Relaxed crystal structures

MgAlGe (P4/nmm), relaxed in r2SCAN+rVV10:
{"group": "P4/nmm", "origin": 2, "cell": {"a": 4.039, "c": 6.789}, "sites": [["Mg", "2c", 0.25, 0.25, 0.347], ["Al", "2a", 0.75, 0.25, 0], ["Ge", "2c", 0.25, 0.25, 0.7487]]}

LiZnGe (P4/nmm), relaxed in r2SCAN+rVV10:
{"group": "P4/nmm", "origin": 2, "cell": {"a": 3.839, "c": 6.733}, "sites": [["Li", "2c", 0.25, 0.25, 0.3477], ["Zn", "2a", 0.75, 0.25, 0], ["Ge", "2c", 0.25, 0.25, 0.7444]]}

CaCuGe (P4/nmm), relaxed in r2SCAN+rVV10:
{"group": "P4/nmm", "origin": 2, "cell": {"a": 4.196, "c": 6.689}, "sites": [["Ca", "2c", 0.25, 0.25, 0.3202], ["Cu", "2a", 0.75, 0.25, 0], ["Ge", "2c", 0.25, 0.25, 0.7984]]}

LiBeGe (P4/nmm), relaxed in r2SCAN+rVV10:
{"group": "P4/nmm", "origin": 2, "cell": {"a": 3.519, "c": 6.784}, "sites": [["Li", "2c", 0.25, 0.25, 0.3671], ["Be", "2a", 0.75, 0.25, 0], ["Ge", "2c", 0.25, 0.25, 0.7692]]}

MgAgGe (P4/nmm), relaxed in r2SCAN+rVV10:
{"group": "P4/nmm", "origin": 2, "cell": {"a": 4.11, "c": 6.632}, "sites": [["Mg", "2c", 0.25, 0.25, 0.3261], ["Ag", "2a", 0.75, 0.25, 0], ["Ge", "2c", 0.25, 0.25, 0.7308]]}

LiCuGe (P4/nmm), relaxed in r2SCAN+rVV10:
{"group": "P4/nmm", "origin": 2, "cell": {"a": 3.873, "c": 6.092}, "sites": [["Li", "2c", 0.25, 0.25, 0.3193], ["Cu", "2a", 0.75, 0.25, 0], ["Ge", "2c", 0.25, 0.25, 0.7585]]}
